Relaxed structures from a DFT study of Mg on B's site at the coherent twin boundary on (111) in BAs (F-43m); a rotation twin

They can include metastable forms, forms that only their symmetry keeps from distorting, and reference structures, such as a clean host or a free molecule. Many lattices were held, and may come from another functional. Learned potentials proposed many of the starting structures, and made any amorphous part.

A periodic cell with the fault and a point defect at one site (144 As, 143 B and 1 Mg atoms, charge -1), relaxed in r2SCAN:
288
Lattice="10.1538 -5.8623 0 0 11.7246 0 0 0 33.2042" pbc="T T T"
As 5.064 -2.923 2.026
As 8.458 -2.931 2.039
As 0 0 2.05
As 3.385 0.004 2.039
As 6.769 0 2.044
As 1.695 2.931 2.039
As 5.089 2.939 2.025
As 8.463 2.929 2.039
As 0 5.848 2.026
As 3.384 5.863 2.044
As 6.768 5.866 2.039
As 1.69 8.792 2.039
B 6.747 -3.895 2.702
B 1.694 -0.978 2.737
B 5.074 -0.974 2.73
B 8.461 -0.981 2.73
B 0 1.957 2.737
B 3.406 1.967 2.702
B 6.773 1.956 2.73
B 1.693 4.882 2.73
B 5.08 4.888 2.73
B 8.46 4.885 2.737
B 0 7.792 2.702
B 3.381 7.819 2.73
As 6.744 -3.893 4.76
As 1.692 -0.977 4.812
As 5.073 -0.972 4.806
As 8.459 -0.982 4.806
As 0 1.955 4.812
As 3.41 1.969 4.76
As 6.774 1.955 4.806
As 1.694 4.881 4.806
As 5.08 4.89 4.806
As 8.461 4.885 4.811
As 0 7.787 4.76
As 3.379 7.818 4.806
B 8.412 -4.856 5.448
B 1.741 1.006 5.448
B 0 9.714 5.448
B 3.384 -1.953 5.5
B 6.761 -1.95 5.493
B 5.084 0.983 5.493
B 8.462 0.969 5.493
B 0 3.908 5.501
B 3.392 3.912 5.493
B 6.77 3.909 5.5
B 1.691 6.831 5.493
B 5.07 6.845 5.493
As 8.248 -4.762 7.482
As 1.905 1.101 7.481
As 0 9.524 7.482
As 3.375 -1.949 7.577
As 6.738 -1.918 7.576
As 8.446 0.933 7.576
As 5.123 0.987 7.576
As 0 3.898 7.577
As 3.415 3.944 7.576
As 6.778 3.914 7.577
As 1.707 6.795 7.576
As 5.03 6.849 7.576
B 5.066 -2.925 8.262
B 8.408 -2.882 8.255
Mg 0 0 8.306
B 3.454 0.023 8.255
B 6.769 0.001 8.263
B 5.087 2.938 8.262
B 8.445 2.86 8.255
B 1.746 2.981 8.255
B 0 5.851 8.262
B 3.384 5.863 8.263
B 6.699 5.885 8.255
B 1.708 8.723 8.255
As 5.074 -2.929 10.362
As 8.454 -2.937 10.364
As 3.383 0.009 10.364
As 6.769 0 10.365
As 1.699 2.925 10.364
As 5.079 2.933 10.362
As 8.47 2.929 10.364
As 0 5.86 10.362
As 3.384 5.863 10.365
As 6.771 5.872 10.364
As 1.684 8.791 10.364
As 0 0 10.663
B 8.434 -4.869 11.14
B 3.381 -1.952 11.054
B 6.768 -1.955 11.065
B 1.719 0.993 11.141
B 5.076 0.978 11.065
B 8.462 0.977 11.065
B 0 3.905 11.054
B 3.385 3.908 11.065
B 6.772 3.91 11.054
B 1.691 6.84 11.065
B 5.077 6.841 11.065
B 0 9.739 11.14
As 3.383 -1.953 13.13
As 6.765 -1.954 13.139
As 5.079 0.981 13.139
As 8.463 0.973 13.139
As 0 3.906 13.13
As 3.389 3.909 13.139
As 6.771 3.91 13.13
As 1.69 6.836 13.139
As 5.074 6.843 13.139
As 8.43 -4.867 13.184
As 1.724 0.996 13.184
As 0 9.734 13.184
B 1.695 -0.979 13.839
B 5.075 -0.975 13.826
B 8.46 -0.98 13.826
B 0 1.958 13.839
B 6.772 1.955 13.826
B 1.693 4.882 13.826
B 5.079 4.888 13.826
B 8.458 4.883 13.839
B 3.381 7.817 13.826
B 6.749 -3.897 13.863
B 3.404 1.966 13.863
B 0 7.794 13.863
As 6.757 -3.901 15.921
As 1.695 -0.979 15.907
As 5.075 -0.976 15.9
As 8.462 -0.979 15.9
As 0 1.957 15.907
As 3.397 1.961 15.921
As 6.771 1.955 15.9
As 1.692 4.883 15.9
As 5.079 4.886 15.9
As 8.459 4.884 15.907
As 0 7.802 15.921
As 3.383 7.817 15.9
B 5.069 -2.927 16.604
B 8.459 -2.93 16.598
B 0 0 16.593
B 3.387 0.001 16.598
B 6.769 0 16.59
B 1.695 2.932 16.598
B 5.085 2.936 16.604
B 8.461 2.928 16.598
B 0 5.853 16.604
B 3.384 5.862 16.59
B 6.766 5.864 16.598
B 1.692 8.79 16.598
As 5.072 -2.929 18.67
As 8.461 -2.931 18.667
As 0 0 18.664
As 3.385 0 18.667
As 6.769 0 18.662
As 1.693 2.932 18.667
As 5.082 2.934 18.67
As 8.461 2.93 18.667
As 0 5.857 18.67
As 3.384 5.862 18.662
As 6.768 5.862 18.667
As 1.693 8.792 18.667
B 8.461 -4.885 19.355
B 3.382 -1.953 19.361
B 6.768 -1.954 19.356
B 1.692 0.977 19.355
B 5.078 0.977 19.356
B 8.461 0.975 19.356
B 0 3.906 19.361
B 3.386 3.909 19.356
B 6.771 3.909 19.361
B 1.692 6.837 19.356
B 5.075 6.84 19.356
B 0 9.77 19.355
As 8.461 -4.885 21.425
As 3.383 -1.954 21.428
As 6.769 -1.954 21.425
As 1.692 0.977 21.425
As 5.077 0.977 21.425
As 8.461 0.976 21.425
As 0 3.907 21.428
As 3.385 3.909 21.425
As 6.77 3.909 21.428
As 1.692 6.839 21.425
As 5.076 6.839 21.425
As 0 9.771 21.425
B 6.769 -3.908 22.115
B 1.691 -0.977 22.116
B 5.076 -0.977 22.116
B 8.461 -0.978 22.116
B 0 1.953 22.116
B 3.384 1.954 22.114
B 6.769 1.954 22.116
B 1.692 4.885 22.116
B 5.077 4.885 22.116
B 8.462 4.885 22.116
B 0 7.816 22.115
B 3.384 7.816 22.116
As 6.769 -3.908 24.183
As 1.692 -0.977 24.184
As 5.077 -0.977 24.184
As 8.461 -0.977 24.184
As 0 1.954 24.184
As 3.385 1.954 24.183
As 6.769 1.954 24.184
As 1.692 4.885 24.184
As 5.077 4.886 24.183
As 8.462 4.886 24.184
As 0 7.816 24.183
As 3.384 7.816 24.184
B 5.077 -2.931 24.874
B 8.461 -2.931 24.874
B 0 0 24.874
B 3.384 0 24.874
B 6.769 0 24.874
B 1.692 2.931 24.874
B 5.077 2.931 24.874
B 8.461 2.931 24.874
B 0 5.862 24.874
B 3.384 5.862 24.874
B 6.769 5.862 24.874
B 1.692 8.793 24.874
As 5.077 -2.931 26.965
As 8.461 -2.931 26.965
As 0 0 26.964
As 3.384 0 26.965
As 6.769 0 26.965
As 1.692 2.931 26.965
As 5.076 2.931 26.965
As 8.461 2.931 26.965
As 0 5.863 26.965
As 3.384 5.862 26.965
As 6.769 5.863 26.965
As 1.692 8.794 26.965
B 6.769 -3.908 27.66
B 1.691 -0.976 27.659
B 5.077 -0.977 27.659
B 8.461 -0.977 27.659
B 0 1.953 27.659
B 3.384 1.954 27.66
B 6.769 1.954 27.659
B 1.692 4.886 27.659
B 5.077 4.886 27.659
B 8.462 4.886 27.658
B 0 7.817 27.66
B 3.384 7.817 27.659
As 6.769 -3.908 29.727
As 1.691 -0.976 29.724
As 5.076 -0.976 29.725
As 8.461 -0.977 29.725
As 0 1.953 29.724
As 3.384 1.954 29.727
As 6.769 1.954 29.725
As 1.692 4.885 29.725
As 5.077 4.886 29.725
As 8.462 4.886 29.724
As 0 7.817 29.727
As 3.384 7.817 29.725
B 8.462 -4.885 30.415
B 3.382 -1.953 30.41
B 6.769 -1.953 30.415
B 1.692 0.977 30.415
B 5.077 0.977 30.415
B 8.461 0.977 30.415
B 0 3.906 30.41
B 3.385 3.909 30.415
B 6.771 3.91 30.41
B 1.693 6.839 30.415
B 5.076 6.84 30.415
B 0 9.771 30.415
As 8.462 -4.885 32.486
As 3.381 -1.951 32.477
As 6.767 -1.953 32.485
As 1.692 0.977 32.486
As 5.078 0.979 32.485
As 8.461 0.976 32.485
As 0 3.904 32.478
As 3.386 3.909 32.485
As 6.773 3.911 32.477
As 1.692 6.838 32.485
As 5.075 6.841 32.485
As 0 9.771 32.486
B 5.069 -2.926 33.164
B 8.461 -2.93 33.172
B 0 0.001 33.18
B 3.385 0 33.172
B 6.769 0.001 33.176
B 1.692 2.932 33.172
B 5.085 2.936 33.164
B 8.461 2.932 33.172
B 0 5.854 33.164
B 3.385 5.863 33.176
B 6.769 5.863 33.172
B 1.692 8.794 33.172

A periodic cell with the fault and a point defect at one site (144 As, 143 B and 1 Mg atoms, charge -1), relaxed in r2SCAN:
288
Lattice="10.1538 -5.8623 0 0 11.7246 0 0 0 33.2042" pbc="T T T"
As 5.075 -2.93 2.042
As 8.461 -2.931 2.046
As 0 0 2.047
As 3.384 0.001 2.048
As 6.768 0.002 2.042
As 1.692 2.931 2.048
As 5.077 2.932 2.046
As 8.463 2.932 2.042
As -0.001 5.861 2.042
As 3.385 5.861 2.042
As 6.77 5.864 2.042
As 1.692 8.793 2.045
B 6.766 -3.905 2.73
B 1.692 -0.977 2.738
B 5.077 -0.977 2.733
B 8.458 -0.975 2.73
B 0 1.955 2.738
B 3.384 1.955 2.738
B 6.772 1.957 2.73
B 1.692 4.886 2.733
B 5.08 4.887 2.73
B 8.461 4.885 2.733
B 0 7.813 2.729
B 3.384 7.813 2.73
As 6.763 -3.904 4.798
As 10.153 -3.908 4.81
As 1.692 -0.978 4.81
As 5.077 -0.977 4.804
As 8.455 -0.974 4.798
As 3.385 1.955 4.81
As 6.774 1.958 4.798
As 1.692 4.886 4.803
As 5.082 4.889 4.798
As 8.46 4.885 4.803
As 0 7.81 4.798
As 3.384 7.81 4.798
B 6.768 -1.953 5.496
B 10.144 -1.946 5.483
B 1.692 0.977 5.512
B 5.088 0.983 5.483
B 8.461 0.977 5.492
B 3.394 3.916 5.483
B 6.77 3.909 5.497
B 10.152 3.896 5.483
B 1.692 6.838 5.496
B 5.077 6.84 5.492
B 8.45 6.845 5.483
B 3.386 9.759 5.483
As 10.144 -1.939 7.546
As 5.094 0.978 7.546
As 3.393 3.923 7.546
As 10.145 3.893 7.545
As 8.444 6.84 7.546
As 3.393 9.756 7.546
As 6.771 -1.955 7.572
As 1.692 0.977 7.59
As 8.461 0.977 7.565
As 6.767 3.907 7.573
As 1.692 6.842 7.572
As 5.076 6.84 7.565
B 3.433 -0.027 8.213
B 1.692 2.987 8.213
B 10.105 5.835 8.213
B 8.466 -2.934 8.254
B 6.779 0 8.264
B 10.149 0.009 8.264
B 5.072 2.929 8.255
B 8.456 2.923 8.264
B 3.389 5.872 8.264
B 6.759 5.863 8.264
B 1.692 8.799 8.254
B 5.082 8.785 8.265
As 3.618 -0.134 10.258
As 1.692 3.201 10.258
As 9.92 5.728 10.258
As 8.47 -2.936 10.353
As 6.819 -0.004 10.367
As 10.133 0.046 10.367
As 5.068 2.927 10.354
As 8.432 2.891 10.367
As 3.405 5.909 10.367
As 6.72 5.858 10.367
As 1.692 8.804 10.354
As 5.106 8.753 10.367
B 6.779 -1.959 11.049
B 10.133 -1.884 11.043
Mg 1.692 0.977 11.038
B 5.148 0.961 11.044
B 6.759 3.902 11.049
B 10.104 3.856 11.043
B 3.405 3.979 11.044
B 8.39 6.823 11.043
B 1.692 6.851 11.049
B 3.435 9.718 11.043
B 8.461 0.977 11.063
B 5.077 6.839 11.063
As 3.387 -1.951 13.128
As 6.775 -1.957 13.126
As 5.075 0.974 13.128
As 8.461 0.977 13.135
As 0.003 3.909 13.128
As 3.381 3.909 13.128
As 6.763 3.905 13.126
As 10.152 3.911 13.127
As 1.693 6.847 13.126
As 5.077 6.84 13.135
As 8.463 6.836 13.128
As 1.692 0.977 13.396
B 6.773 -3.911 13.825
B 5.081 -0.979 13.819
B 8.465 -0.978 13.824
B 6.765 1.952 13.825
B 1.692 4.89 13.819
B 5.073 4.884 13.825
B 8.457 4.883 13.819
B -0.001 7.821 13.825
B 3.385 7.821 13.825
B 10.129 -3.894 13.89
B 3.409 1.968 13.891
B 1.692 10.72 13.89
As 6.769 -3.906 15.902
As 10.124 -3.891 15.939
As 5.078 -0.978 15.896
As 8.459 -0.978 15.902
As 3.415 1.972 15.94
As 6.77 1.957 15.902
As 1.692 4.887 15.896
As 5.079 4.885 15.902
As 8.461 4.885 15.896
As 0.002 7.815 15.902
As 3.383 7.815 15.902
As 1.692 10.713 15.939
B 8.444 -2.921 16.625
B 3.388 -0.002 16.598
B 6.769 0.002 16.59
B 10.152 -0.001 16.59
B 1.692 2.935 16.598
B 5.094 2.941 16.625
B 8.463 2.931 16.591
B 3.386 5.861 16.591
B 6.77 5.864 16.591
B 10.151 5.86 16.598
B 1.692 8.773 16.625
B 5.075 8.793 16.591
As 5.076 -2.93 18.664
As 8.45 -2.925 18.683
As 3.387 -0.001 18.668
As 6.768 0.001 18.664
As 1.692 2.934 18.668
As 5.088 2.938 18.683
As 8.463 2.932 18.664
As 0 5.861 18.664
As 3.385 5.861 18.664
As 6.77 5.863 18.664
As 10.151 5.861 18.668
As 1.692 8.78 18.683
B 8.459 -4.884 19.361
B 6.762 -1.95 19.367
B 10.151 -1.953 19.361
B 1.692 0.977 19.355
B 5.079 0.978 19.361
B 8.461 0.977 19.355
B 3.386 3.909 19.361
B 6.776 3.912 19.367
B 1.692 6.831 19.367
B 5.077 6.839 19.355
B 0 9.768 19.361
B 3.384 9.768 19.361
As 3.385 -1.955 21.43
As 6.765 -1.952 21.433
As 1.692 0.977 21.426
As 5.077 0.977 21.43
As 8.461 0.977 21.426
As -0.001 3.909 21.43
As 3.385 3.909 21.43
As 6.773 3.91 21.433
As 1.692 6.834 21.433
As 5.076 6.839 21.426
As 8.46 6.839 21.43
As -0.001 9.77 21.43
B 6.767 -3.908 22.119
B 1.692 -0.977 22.118
B 5.075 -0.976 22.124
B 8.46 -0.977 22.119
B -0.001 1.954 22.118
B 3.384 1.954 22.118
B 6.77 1.954 22.119
B 1.692 4.883 22.124
B 5.078 4.886 22.119
B 8.463 4.886 22.124
B -0.001 7.815 22.119
B 3.384 7.815 22.119
As 6.768 -3.909 24.187
As 1.692 -0.977 24.186
As 5.075 -0.977 24.19
As 8.461 -0.977 24.187
As 0 1.954 24.186
As 3.384 1.954 24.187
As 6.769 1.954 24.187
As 1.692 4.884 24.19
As 5.076 4.885 24.187
As 8.462 4.886 24.19
As -0.001 7.816 24.187
As 3.384 7.816 24.187
B 5.076 -2.932 24.879
B 8.461 -2.932 24.878
B 0 0 24.879
B 3.383 0 24.879
B 6.768 0 24.879
B 10.153 -0.001 24.879
B 1.691 2.93 24.879
B 5.076 2.931 24.878
B 8.461 2.931 24.879
B 3.384 5.862 24.879
B 6.768 5.862 24.879
B 1.691 8.793 24.878
As 8.461 -2.932 26.969
As -0.001 0 26.97
As 3.383 0 26.97
As 6.768 0 26.97
As 10.153 0 26.97
As 1.691 2.931 26.97
As 5.076 2.931 26.969
As 8.46 2.931 26.97
As 3.384 5.862 26.97
As 6.768 5.862 26.97
As 1.691 8.793 26.969
As 5.076 8.793 26.97
B 6.769 -3.909 27.665
B 1.691 -0.977 27.665
B 5.076 -0.977 27.665
B 8.461 -0.978 27.665
B -0.001 1.954 27.665
B 3.384 1.954 27.665
B 6.768 1.954 27.665
B 1.691 4.885 27.665
B 5.076 4.885 27.665
B 8.461 4.885 27.665
B -0.001 7.816 27.665
B 3.384 7.816 27.665
As 6.769 -3.908 29.731
As 1.692 -0.977 29.731
As 5.076 -0.977 29.731
As 8.461 -0.977 29.731
As -0.001 1.954 29.731
As 3.384 1.954 29.731
As 6.768 1.954 29.731
As 1.692 4.885 29.731
As 5.076 4.885 29.731
As 8.461 4.885 29.731
As -0.001 7.817 29.731
As 3.384 7.817 29.731
B 8.461 -4.885 30.42
B 3.384 -1.954 30.42
B 6.769 -1.954 30.42
B 1.692 0.977 30.421
B 5.076 0.977 30.42
B 8.461 0.977 30.419
B -0.001 3.908 30.42
B 3.384 3.908 30.42
B 6.768 3.908 30.42
B 1.692 6.839 30.42
B 5.076 6.839 30.419
B 0 9.771 30.42
As 8.462 -4.885 32.489
As 3.383 -1.953 32.489
As 6.769 -1.954 32.49
As 1.692 0.977 32.491
As 5.076 0.977 32.49
As 8.461 0.977 32.489
As 0 3.908 32.489
As 3.384 3.908 32.49
As 6.769 3.908 32.49
As 1.692 6.84 32.49
As 5.076 6.84 32.489
As 0 9.771 32.489
B 5.075 -2.931 33.177
B 8.461 -2.931 33.179
B 0 0 33.18
B 3.384 0 33.18
B 6.768 0.001 33.177
B 1.692 2.931 33.181
B 5.076 2.931 33.18
B 8.462 2.932 33.177
B -0.001 5.862 33.177
B 3.384 5.862 33.177
B 6.77 5.863 33.177
B 1.692 8.794 33.179

A periodic cell with the fault and a point defect at one site (144 As, 143 B and 1 Mg atoms, charge -1), relaxed in r2SCAN:
288
Lattice="10.1538 -5.8623 0 0 11.7246 0 0 0 33.2042" pbc="T T T"
As 8.435 -2.917 1.994
As 3.385 -0.002 2.047
As 6.766 0.003 2.043
As 10.151 -0.006 2.043
As 1.692 2.931 2.047
As 5.103 2.945 1.994
As 8.467 2.93 2.043
As 3.387 5.856 2.043
As 6.772 5.866 2.043
As 10.153 5.861 2.047
As 1.692 8.762 1.994
As 5.071 8.793 2.043
B 6.763 -3.904 2.731
B 10.102 -3.88 2.682
B 5.077 -0.978 2.736
B 8.454 -0.975 2.731
B 3.436 1.983 2.682
B 6.776 1.958 2.731
B 1.692 4.884 2.736
B 5.084 4.887 2.731
B 8.462 4.885 2.736
B 0.001 7.807 2.731
B 3.383 7.807 2.731
B 1.692 10.687 2.682
As 9.928 -3.779 4.715
As 3.61 2.083 4.715
As 1.692 10.486 4.715
As 5.069 -0.974 4.814
As 8.431 -0.942 4.816
As 10.138 1.91 4.816
As 6.814 1.962 4.816
As 1.692 4.876 4.814
As 5.106 4.92 4.816
As 8.468 4.889 4.814
As 3.4 7.772 4.816
As 6.723 7.824 4.816
B 6.759 -1.949 5.502
B 10.103 -1.903 5.494
Mg 1.692 0.976 5.477
B 5.147 0.994 5.494
B 8.461 0.977 5.5
B 10.134 3.838 5.494
B 6.779 3.913 5.502
B 3.435 3.959 5.494
B 1.692 6.827 5.502
B 5.077 6.839 5.5
B 8.391 6.856 5.494
B 3.404 9.7 5.494
As 8.465 -4.882 7.582
As 6.764 -1.951 7.581
As 10.152 -1.959 7.582
As 5.073 0.981 7.582
As 8.461 0.977 7.578
As 3.385 3.903 7.582
As 6.774 3.911 7.581
As 1.692 6.833 7.581
As 5.076 6.839 7.578
As 0.005 9.772 7.582
As 3.379 9.772 7.582
As 1.692 0.977 7.821
B 8.457 -2.929 8.277
B 3.401 -0.01 8.343
B 6.766 0.005 8.275
B 10.15 -0.005 8.275
B 5.08 2.933 8.277
B 8.467 2.931 8.275
B 1.692 2.951 8.343
B 3.387 5.857 8.275
B 6.772 5.868 8.275
B 10.137 5.853 8.343
B 1.692 8.789 8.277
B 5.071 8.793 8.275
As 5.078 -2.933 10.373
As 8.464 -2.932 10.376
As 3.408 -0.013 10.417
As 6.771 0 10.373
As 10.152 0.003 10.373
As 5.074 2.93 10.376
As 8.46 2.93 10.373
As 1.692 2.959 10.418
As 10.13 5.849 10.418
As 3.385 5.865 10.373
As 6.767 5.863 10.373
As 1.692 8.797 10.376
B 6.771 -1.955 11.07
B 10.147 -1.944 11.091
B 1.692 0.977 11.082
B 5.088 0.979 11.091
B 8.461 0.978 11.071
B 3.391 3.918 11.091
B 6.767 3.908 11.07
B 10.149 3.898 11.091
B 1.692 6.842 11.07
B 5.076 6.84 11.071
B 8.449 6.841 11.091
B 3.389 9.76 11.091
As 6.768 -1.953 13.14
As 1.692 0.978 13.146
As 8.461 0.978 13.141
As 6.77 3.91 13.14
As 1.692 6.839 13.14
As 5.077 6.84 13.141
As 8.454 -4.881 13.151
As 10.147 -1.949 13.151
As 5.084 0.981 13.151
As 3.391 3.913 13.151
As -0.001 9.763 13.151
As 3.385 9.763 13.151
B 6.765 -3.905 13.838
B 10.151 -3.906 13.835
B 5.077 -0.977 13.834
B 8.457 -0.974 13.838
B 3.386 1.956 13.835
B 6.773 1.957 13.838
B 1.692 4.887 13.834
B 5.081 4.888 13.838
B 8.461 4.886 13.834
B 0 7.812 13.838
B 3.384 7.812 13.838
B 1.692 10.746 13.835
As 6.766 -3.906 15.905
As 1.692 -0.977 15.904
As 5.077 -0.976 15.904
As 8.458 -0.975 15.905
As -0.001 1.956 15.904
As 3.385 1.956 15.904
As 6.772 1.957 15.905
As 1.692 4.887 15.904
As 5.079 4.888 15.905
As 8.461 4.886 15.904
As 0 7.814 15.906
As 3.384 7.814 15.905
B 5.075 -2.93 16.596
B 8.46 -2.93 16.594
B 0 0.001 16.593
B 3.384 0.001 16.593
B 6.768 0.002 16.596
B 10.153 -0.001 16.596
B 1.692 2.932 16.593
B 5.078 2.933 16.594
B 8.463 2.932 16.596
B 3.385 5.862 16.596
B 6.77 5.864 16.596
B 1.692 8.793 16.594
As 5.076 -2.93 18.664
As 8.461 -2.93 18.663
As 0 0.001 18.662
As 3.384 0.001 18.662
As 6.768 0.001 18.664
As 1.692 2.932 18.662
As 5.077 2.932 18.663
As 8.462 2.932 18.664
As 0 5.862 18.664
As 3.385 5.862 18.664
As 6.77 5.863 18.664
As 1.692 8.794 18.663
B 8.461 -4.885 19.353
B 3.384 -1.953 19.353
B 6.768 -1.953 19.353
B 1.692 0.978 19.352
B 5.076 0.978 19.353
B 8.461 0.978 19.353
B 0 3.908 19.353
B 3.384 3.908 19.353
B 6.769 3.909 19.353
B 1.692 6.839 19.353
B 5.077 6.84 19.353
B 0 9.771 19.353
As 8.462 -4.885 21.422
As 3.384 -1.954 21.422
As 6.769 -1.954 21.422
As 1.692 0.977 21.422
As 5.077 0.978 21.422
As 8.462 0.977 21.422
As 0 3.908 21.422
As 3.385 3.908 21.422
As 6.769 3.909 21.422
As 1.692 6.84 21.422
As 5.077 6.84 21.422
As 0 9.771 21.422
B 6.769 -3.908 22.111
B 1.692 -0.977 22.111
B 5.077 -0.977 22.111
B 8.461 -0.977 22.111
B 0 1.954 22.111
B 3.385 1.954 22.111
B 6.769 1.954 22.111
B 1.692 4.885 22.111
B 5.077 4.885 22.111
B 8.462 4.886 22.111
B 0 7.817 22.111
B 3.384 7.817 22.111
As 6.77 -3.908 24.179
As 1.693 -0.977 24.179
As 5.077 -0.977 24.179
As 8.462 -0.977 24.179
As 0 1.954 24.179
As 3.385 1.954 24.179
As 6.77 1.954 24.179
As 1.693 4.885 24.179
As 5.077 4.885 24.179
As 8.462 4.885 24.179
As 0.001 7.816 24.179
As 3.385 7.816 24.179
B 5.077 -2.932 24.869
B 8.462 -2.932 24.87
B 0.001 0 24.869
B 3.384 0 24.869
B 6.77 0 24.869
B 1.693 2.93 24.869
B 5.077 2.931 24.87
B 8.462 2.931 24.869
B 0 5.862 24.869
B 3.385 5.862 24.869
B 6.769 5.862 24.869
B 1.693 8.793 24.87
As 5.077 -2.932 26.96
As 8.462 -2.932 26.961
As 0.001 0 26.959
As 3.384 0 26.959
As 6.769 -0.001 26.96
As 1.693 2.929 26.959
As 5.077 2.93 26.961
As 8.462 2.93 26.96
As 0 5.861 26.96
As 3.385 5.861 26.96
As 6.77 5.861 26.96
As 1.693 8.793 26.961
B 6.769 -3.909 27.654
B 1.693 -0.977 27.655
B 5.075 -0.977 27.65
B 8.462 -0.978 27.654
B 0.001 1.953 27.655
B 3.385 1.953 27.655
B 6.77 1.953 27.654
B 1.693 4.882 27.65
B 5.078 4.885 27.654
B 8.464 4.886 27.65
B 0 7.815 27.654
B 3.386 7.815 27.654
As 6.768 -3.909 29.721
As 1.692 -0.978 29.723
As 5.073 -0.976 29.714
As 8.46 -0.978 29.721
As 0 1.952 29.723
As 3.384 1.952 29.723
As 6.771 1.954 29.721
As 1.692 4.88 29.714
As 5.078 4.884 29.721
As 8.465 4.886 29.714
As 0 7.814 29.721
As 3.385 7.814 29.721
B 3.385 -1.955 30.408
B 6.761 -1.951 30.4
B 1.693 0.976 30.416
B 5.077 0.975 30.408
B 8.462 0.976 30.412
B 0 3.907 30.408
B 3.385 3.907 30.408
B 6.778 3.912 30.4
B 1.693 6.829 30.4
B 5.077 6.838 30.411
B 8.462 6.838 30.408
B 0 9.769 30.409
As 8.46 -4.883 32.479
As 10.15 -1.956 32.479
As 6.756 -1.948 32.465
As 1.692 0.975 32.49
As 5.078 0.979 32.479
As 8.462 0.976 32.484
As 3.388 3.906 32.479
As 6.783 3.914 32.465
As 1.692 6.822 32.465
As 5.077 6.838 32.484
As 0.002 9.766 32.479
As 3.382 9.766 32.479
B 8.439 -2.919 33.141
B 5.1 2.943 33.141
B 1.693 8.766 33.141
B 3.387 -0.003 33.177
B 6.767 0.001 33.171
B 1.692 2.932 33.177
B 8.465 2.931 33.171
B -0.001 5.857 33.171
B 3.386 5.857 33.171
B 6.772 5.863 33.171
B 10.152 5.86 33.177
B 5.073 8.793 33.171
